Relaxed structures: Fm-3m Cu(111) on Pm-3m TbMg(111)

13 cells of Cu(111) on 3 of TbMg(111), with [3-41] along [1-21]; the film is strained by +2.0% and +2.0% in the plane and −1.3% along its normal. The learned potential PET-MAD placed the film on the substrate, for up to three pairs of terminations. DFT then relaxed up to 6 Å on each side of the interface, with the rest of the substrate held and the rest of the film rigid, and the same atoms of each slab alone.

The interface (Cu78Mg18Tb18), relaxed in r2SCAN+rVV10:
114
Lattice="0 9.2799 0 -8.0366 -4.6399 0 0 0 38.4" pbc="T T F"
Mg -5.358 3.088 7.513
Mg 0 3.089 7.513
Mg -2.679 7.729 7.513
Tb -2.679 1.54 8.553
Tb -5.358 6.18 8.553
Tb 0 6.18 8.553
Mg -5.358 -0.006 9.322
Mg -2.679 4.634 9.322
Mg 0 9.274 9.322
Tb -5.359 3.09 10.56
Tb -0.001 3.09 10.56
Tb -2.68 7.73 10.56
Mg -8.033 1.546 11.733
Mg -2.676 1.546 11.733
Mg -5.354 6.186 11.733
Tb -5.358 0 12.751
Tb 0 0 12.751
Tb -2.679 4.64 12.751
Mg -2.679 -1.547 13.844
Mg -5.358 3.093 13.844
Mg 0 3.093 13.844
Tb -5.341 -3.071 15.052
Tb -2.681 1.516 15.053
Tb -0.029 6.205 15.063
Mg -5.376 0.061 15.925
Mg -7.975 4.621 15.909
Mg -2.735 4.607 15.907
Tb -0.016 3.093 16.944
Tb -2.671 7.736 17.142
Tb -5.356 3.091 17.353
Mg -5.526 -3.155 18.352
Mg -7.9 1.436 18.355
Mg -2.665 1.72 18.373
Tb -0.268 -0.082 19.026
Tb -2.611 4.937 19.034
Tb -5.165 -0.207 19.055
Cu -0.034 3.129 19.599
Cu -2.756 -0.059 20.636
Cu -3.923 6.923 20.648
Cu -1.347 7.071 20.633
Cu -4.812 1.815 20.723
Cu -4.515 4.208 20.729
Cu -6.345 -3.616 20.802
Cu -7.113 0.924 20.817
Cu -2.609 2.655 20.807
Cu -6.77 3.248 20.754
Cu -6.271 -1.348 21.147
Cu -0.694 1.419 21.135
Cu -1.132 4.566 21.161
Cu -4.644 0.123 22.582
Cu -3.166 5.176 22.618
Cu -0.232 8.595 22.616
Cu -2.681 7.725 22.721
Cu -5.02 -2.381 22.883
Cu -2.226 0.886 22.88
Cu -6.347 2.036 22.881
Cu -3.953 2.744 22.87
Cu -5.761 4.471 22.879
Cu -0.792 6.138 22.889
Cu -7.444 -2.911 23.004
Cu -7.165 -0.359 23.011
Cu -1.463 3.247 23.004
Cu -4.111 -1.169 24.824
Cu -1.643 -0.532 24.823
Cu -2.325 6.292 24.824
Cu -6.558 -1.878 24.929
Cu -5.958 0.594 24.884
Cu -3.546 1.29 24.865
Cu -1.036 1.935 24.922
Cu -7.829 2.388 24.879
Cu -5.368 3.079 24.901
Cu -2.921 3.796 24.885
Cu -0.492 4.535 24.926
Cu -7.222 4.833 24.881
Cu -4.734 5.554 24.869
Cu -6.214 -3.348 26.901
Cu -5.596 -0.85 26.901
Cu -3.123 -0.136 26.901
Cu -0.65 0.578 26.901
Cu -7.45 0.935 26.901
Cu -4.978 1.649 26.901
Cu -2.505 2.362 26.901
Cu -0.032 3.076 26.901
Cu -6.832 3.433 26.901
Cu -4.359 4.147 26.901
Cu -1.887 4.861 26.901
Cu -3.741 6.645 26.901
Cu -1.268 7.359 26.901
Cu -7.648 -2.99 28.909
Cu -5.175 -2.276 28.909
Cu -7.03 -0.492 28.909
Cu -4.557 0.222 28.909
Cu -2.084 0.936 28.909
Cu -6.412 2.007 28.909
Cu -3.939 2.72 28.909
Cu -1.466 3.434 28.909
Cu -5.793 4.505 28.909
Cu -3.321 5.219 28.909
Cu -0.848 5.933 28.909
Cu -2.702 7.717 28.909
Cu -0.23 8.431 28.909
Cu -6.618 -1.919 30.907
Cu -4.146 -1.206 30.907
Cu -1.673 -0.492 30.907
Cu -6 0.579 30.907
Cu -3.527 1.293 30.907
Cu -1.055 2.007 30.907
Cu -7.855 2.364 30.907
Cu -5.382 3.078 30.907
Cu -2.909 3.791 30.907
Cu -0.436 4.505 30.907
Cu -7.237 4.862 30.907
Cu -4.764 5.576 30.907
Cu -2.291 6.29 30.907

The strained slab of Fm-3m Cu(111) alone (Cu78), relaxed in r2SCAN+rVV10:
78
Lattice="0 9.2799 0 -8.0366 -4.6399 0 0 0 23.04" pbc="T T F"
Cu -6.181 -3.348 6.512
Cu -8.036 -1.564 6.512
Cu -5.563 -0.85 6.512
Cu -3.09 -0.136 6.512
Cu -0.617 0.578 6.512
Cu -7.417 0.935 6.512
Cu -4.944 1.649 6.512
Cu -2.472 2.363 6.512
Cu -6.799 3.433 6.512
Cu -4.326 4.147 6.512
Cu -1.853 4.861 6.512
Cu -3.708 6.646 6.512
Cu -1.235 7.359 6.512
Cu -7.624 -2.99 8.509
Cu -5.151 -2.276 8.509
Cu -7.006 -0.492 8.509
Cu -4.533 0.222 8.509
Cu -2.06 0.936 8.509
Cu -6.388 2.007 8.509
Cu -3.915 2.721 8.509
Cu -1.442 3.434 8.509
Cu -5.769 4.505 8.509
Cu -3.296 5.219 8.509
Cu -0.824 5.933 8.509
Cu -2.678 7.717 8.509
Cu -0.205 8.431 8.509
Cu -6.595 -1.918 10.515
Cu -4.122 -1.204 10.515
Cu -1.649 -0.49 10.515
Cu -5.977 0.581 10.515
Cu -3.504 1.294 10.515
Cu -1.031 2.008 10.515
Cu -7.831 2.365 10.515
Cu -5.358 3.079 10.515
Cu -2.886 3.793 10.515
Cu -0.413 4.507 10.515
Cu -7.213 4.864 10.515
Cu -4.74 5.577 10.515
Cu -2.267 6.291 10.515
Cu -6.185 -3.345 12.522
Cu -5.567 -0.847 12.522
Cu -3.094 -0.133 12.522
Cu -0.621 0.581 12.522
Cu -7.421 0.938 12.522
Cu -4.949 1.652 12.522
Cu -2.476 2.365 12.522
Cu -0.003 3.079 12.522
Cu -6.803 3.436 12.522
Cu -4.33 4.15 12.522
Cu -1.857 4.864 12.522
Cu -3.712 6.648 12.522
Cu -1.239 7.362 12.522
Cu -7.619 -2.987 14.53
Cu -5.146 -2.273 14.53
Cu -7.001 -0.489 14.53
Cu -4.528 0.225 14.53
Cu -2.055 0.939 14.53
Cu -6.382 2.01 14.53
Cu -3.91 2.724 14.53
Cu -1.437 3.437 14.53
Cu -5.764 4.508 14.53
Cu -3.291 5.222 14.53
Cu -0.819 5.936 14.53
Cu -2.673 7.72 14.53
Cu -0.2 8.434 14.53
Cu -6.589 -1.916 16.528
Cu -4.117 -1.202 16.528
Cu -1.644 -0.488 16.528
Cu -5.971 0.582 16.528
Cu -3.498 1.296 16.528
Cu -1.026 2.01 16.528
Cu -7.826 2.367 16.528
Cu -5.353 3.081 16.528
Cu -2.88 3.794 16.528
Cu -0.407 4.508 16.528
Cu -7.208 4.865 16.528
Cu -4.735 5.579 16.528
Cu -2.262 6.293 16.528

The interface (Cu78Mg18Tb18), relaxed in r2SCAN+rVV10:
114
Lattice="0 9.2799 0 -8.0366 -4.6399 0 0 0 38.4" pbc="T T F"
Tb -5.362 -0.006 7.442
Tb -2.683 4.634 7.442
Tb -0.004 9.274 7.442
Mg -5.358 3.09 8.428
Mg -0.001 3.09 8.428
Mg -2.68 7.73 8.428
Tb -2.679 1.542 9.453
Tb -5.358 6.181 9.453
Tb 0 6.181 9.453
Mg -5.358 -0.002 10.61
Mg -2.679 4.638 10.61
Mg 0 9.278 10.61
Tb -2.683 -1.548 11.706
Tb -5.361 3.091 11.706
Tb -0.004 3.091 11.706
Mg -5.358 -3.093 12.786
Mg -2.679 1.547 12.786
Mg 0 6.187 12.786
Tb -5.358 0 13.88
Tb 0 0 13.88
Tb -2.679 4.64 13.88
Mg -5.37 3.119 15.006
Mg -0.014 3.067 15.006
Mg -2.648 7.728 15.012
Tb -5.347 -3.061 15.927
Tb -8.013 1.521 15.928
Tb -2.711 1.544 15.928
Mg -8.033 4.636 17.175
Mg -2.682 4.649 17.302
Mg -5.359 -0.006 17.462
Tb -0.153 2.95 18.41
Tb -5.389 3.284 18.407
Tb -2.475 7.671 18.419
Mg -5.332 -2.878 18.961
Mg -7.849 1.411 18.965
Mg -2.872 1.447 18.969
Cu -8.034 -4.618 20.477
Cu -3.658 3.534 20.829
Cu -1.206 4.356 20.831
Cu -3.147 6.047 20.826
Cu -4.846 -1.351 20.928
Cu -6.776 0.264 20.945
Cu -4.436 1.126 20.93
Cu -7.257 -2.183 20.98
Cu -2.496 -0.524 20.984
Cu -1.647 1.877 21.035
Cu -6.306 2.774 20.982
Cu -5.597 5.151 21.036
Cu -0.781 6.94 21.027
Cu -3.26 2.125 22.934
Cu -2.671 4.634 22.905
Cu -0.208 5.39 22.935
Cu -4.552 6.398 22.931
Cu -7.023 -3.606 22.965
Cu -6.347 -1.076 22.99
Cu -3.923 -0.324 22.987
Cu -1.393 0.36 22.965
Cu -5.786 1.406 22.989
Cu -0.764 2.921 22.982
Cu -7.643 3.246 22.974
Cu -5.111 3.85 22.977
Cu -2.14 7.151 22.974
Cu -5.988 -2.513 24.971
Cu -3.536 -1.791 24.981
Cu -7.833 -0.698 24.986
Cu -5.371 0.001 25.001
Cu -2.883 0.713 24.973
Cu -0.421 1.439 24.98
Cu -7.232 1.789 24.975
Cu -4.738 2.481 24.985
Cu -2.278 3.215 24.96
Cu -6.594 4.271 24.978
Cu -4.128 4.991 24.962
Cu -1.666 5.705 24.96
Cu -1.055 8.204 24.979
Cu -7.447 -2.147 26.997
Cu -4.974 -1.434 26.997
Cu -2.501 -0.72 26.997
Cu -0.028 -0.006 26.997
Cu -6.829 0.351 26.997
Cu -4.356 1.065 26.997
Cu -1.883 1.779 26.997
Cu -6.21 2.849 26.997
Cu -3.738 3.563 26.997
Cu -1.265 4.277 26.997
Cu -5.592 5.348 26.997
Cu -3.119 6.062 26.997
Cu -0.647 6.776 26.997
Cu -7.026 -3.574 29.005
Cu -6.408 -1.075 29.005
Cu -3.935 -0.362 29.005
Cu -1.462 0.352 29.005
Cu -5.79 1.423 29.005
Cu -3.317 2.137 29.005
Cu -0.844 2.851 29.005
Cu -7.644 3.208 29.005
Cu -5.171 3.921 29.005
Cu -2.699 4.635 29.005
Cu -0.226 5.349 29.005
Cu -4.553 6.42 29.005
Cu -2.08 7.134 29.005
Cu -5.997 -2.503 31.002
Cu -3.524 -1.789 31.002
Cu -7.851 -0.718 31.002
Cu -5.378 -0.004 31.002
Cu -2.906 0.709 31.002
Cu -0.433 1.423 31.002
Cu -7.233 1.78 31.002
Cu -4.76 2.494 31.002
Cu -2.288 3.208 31.002
Cu -6.615 4.279 31.002
Cu -4.142 4.992 31.002
Cu -1.669 5.706 31.002
Cu -1.051 8.205 31.002
